Relaxed structures from a DFT study of the Σ17 (223)[1-10] symmetric tilt grain boundary in fcc Rh

They can include metastable forms and reference structures, such as a clean host or a free molecule. Learned potentials proposed many of the starting structures, and made any amorphous part.

One form of the boundary (Rh54), relaxed in r2SCAN:
{"group": "Pnnm", "cell": {"a": 11.081, "b": 25.272, "c": 2.687}, "sites": [["Rh", "2a", 0, 0, 0], ["Rh", "4g", 0.029, 0.0911, 0.5], ["Rh", "4g", 0.0411, 0.729, 0.5], ["Rh", "4g", 0.0499, 0.1829, 0], ["Rh", "4g", 0.0584, 0.6305, 0], ["Rh", "4g", 0.088, 0.5384, 0.5], ["Rh", "4g", 0.1168, 0.4477, 0], ["Rh", "4g", 0.147, 0.3581, 0.5], ["Rh", "4g", 0.1495, 0.833, 0.5], ["Rh", "4g", 0.1649, 0.2712, 0], ["Rh", "4g", 0.1763, 0.9264, 0], ["Rh", "4g", 0.2055, 0.0176, 0.5], ["Rh", "4g", 0.2334, 0.1085, 0], ["Rh", "4g", 0.2339, 0.6975, 0]]}

One form of the boundary (Rh52), relaxed in r2SCAN:
{"group": "Pmn2_1", "cell": {"a": 2.687, "b": 11.081, "c": 24.513}, "sites": [["Rh", "2a", 0, 0.0481, 0.5821], ["Rh", "2a", 0, 0.156, 0.0656], ["Rh", "2a", 0, 0.1811, 0.3222], ["Rh", "2a", 0, 0.2105, 0.8754], ["Rh", "2a", 0, 0.2261, 0.5095], ["Rh", "2a", 0, 0.2765, 0.6955], ["Rh", "2a", 0, 0.3314, 0.1465], ["Rh", "2a", 0, 0.3672, 0.7891], ["Rh", "2a", 0, 0.3885, 0.961], ["Rh", "2a", 0, 0.4019, 0.4372], ["Rh", "2a", 0, 0.4608, 0.6253], ["Rh", "2a", 0, 0.5031, 0.2192], ["Rh", "2a", 0, 0.5679, 0.0314], ["Rh", "2a", 0, 0.5781, 0.3715], ["Rh", "2a", 0, 0.6134, 0.8393], ["Rh", "2a", 0, 0.6389, 0.5527], ["Rh", "2a", 0, 0.7047, 0.7403], ["Rh", "2a", 0, 0.7457, 0.1032], ["Rh", "2a", 0, 0.8021, 0.9151], ["Rh", "2a", 0, 0.8168, 0.4709], ["Rh", "2a", 0, 0.8439, 0.282], ["Rh", "2a", 0, 0.8725, 0.6586], ["Rh", "2a", 0, 0.9255, 0.1773], ["Rh", "2a", 0, 0.9578, 0.7571], ["Rh", "2a", 0, 0.9785, 0.9877], ["Rh", "2a", 0, 0.9935, 0.391]]}

One form of the boundary (Rh56), relaxed in r2SCAN:
{"group": "Pnma", "cell": {"a": 26.211, "b": 2.687, "c": 11.081}, "sites": [["Rh", "4c", 0.0088, 0.75, 0.6023], ["Rh", "4c", 0.0267, 0.25, 0.8092], ["Rh", "4c", 0.0443, 0.75, 0.0152], ["Rh", "4c", 0.0603, 0.25, 0.2198], ["Rh", "4c", 0.0793, 0.75, 0.4266], ["Rh", "4c", 0.0969, 0.25, 0.6322], ["Rh", "4c", 0.1134, 0.75, 0.8376], ["Rh", "4c", 0.1338, 0.25, 0.0449], ["Rh", "4c", 0.1462, 0.75, 0.2505], ["Rh", "4c", 0.1696, 0.25, 0.4543], ["Rh", "4c", 0.1855, 0.75, 0.6533], ["Rh", "4c", 0.199, 0.25, 0.8704], ["Rh", "4c", 0.2294, 0.75, 0.0636], ["Rh", "4c", 0.2298, 0.25, 0.2695]]}

The cleaved cell (Rh54, net moment 2.9 μB), relaxed in r2SCAN:
54
Lattice="2.6874 0 0 0 11.0806 0 0 0 38.2719" pbc="T T F"
Rh 2.017 6.445 6.949
Rh 0.673 8.665 7.359
Rh 2.017 10.917 7.801
Rh 0.673 2.131 8.262
Rh 2.017 4.389 8.609
Rh 0.673 6.675 9.158
Rh 2.017 8.984 9.623
Rh 0.673 0.191 10.065
Rh 2.017 2.469 10.517
Rh 0.673 4.74 10.943
Rh 2.017 7.022 11.433
Rh 0.673 9.297 11.877
Rh 2.017 0.496 12.366
Rh 0.673 2.77 12.807
Rh 2.017 5.059 13.24
Rh 0.673 7.344 13.771
Rh 2.017 9.613 14.166
Rh 0.673 0.831 14.678
Rh 2.017 3.108 15.118
Rh 0.673 5.373 15.536
Rh 2.017 7.684 16.101
Rh 0.673 9.96 16.422
Rh 2.017 1.138 17.039
Rh 0.673 3.339 17.443
Rh 2.017 5.739 17.789
Rh 0.673 7.886 18.589
Rh 2.017 10.173 18.613
Rh 2.017 2.346 19.683
Rh 0.673 4.633 19.659
Rh 0.673 0.198 20.483
Rh 2.017 8.88 20.829
Rh 0.673 6.678 21.233
Rh 2.017 4.42 21.85
Rh 0.673 2.143 22.171
Rh 2.017 10.914 22.735
Rh 0.673 8.648 23.154
Rh 2.017 6.371 23.594
Rh 0.673 4.072 24.106
Rh 2.017 1.803 24.501
Rh 0.673 10.6 25.032
Rh 2.017 8.31 25.465
Rh 0.673 6.036 25.905
Rh 2.017 3.757 26.395
Rh 0.673 1.481 26.839
Rh 2.017 10.28 27.329
Rh 0.673 8.009 27.755
Rh 2.017 5.731 28.207
Rh 0.673 3.443 28.649
Rh 2.017 1.134 29.114
Rh 0.673 9.929 29.663
Rh 2.017 7.671 30.009
Rh 0.673 5.377 30.471
Rh 2.017 3.125 30.913
Rh 0.673 0.905 31.323
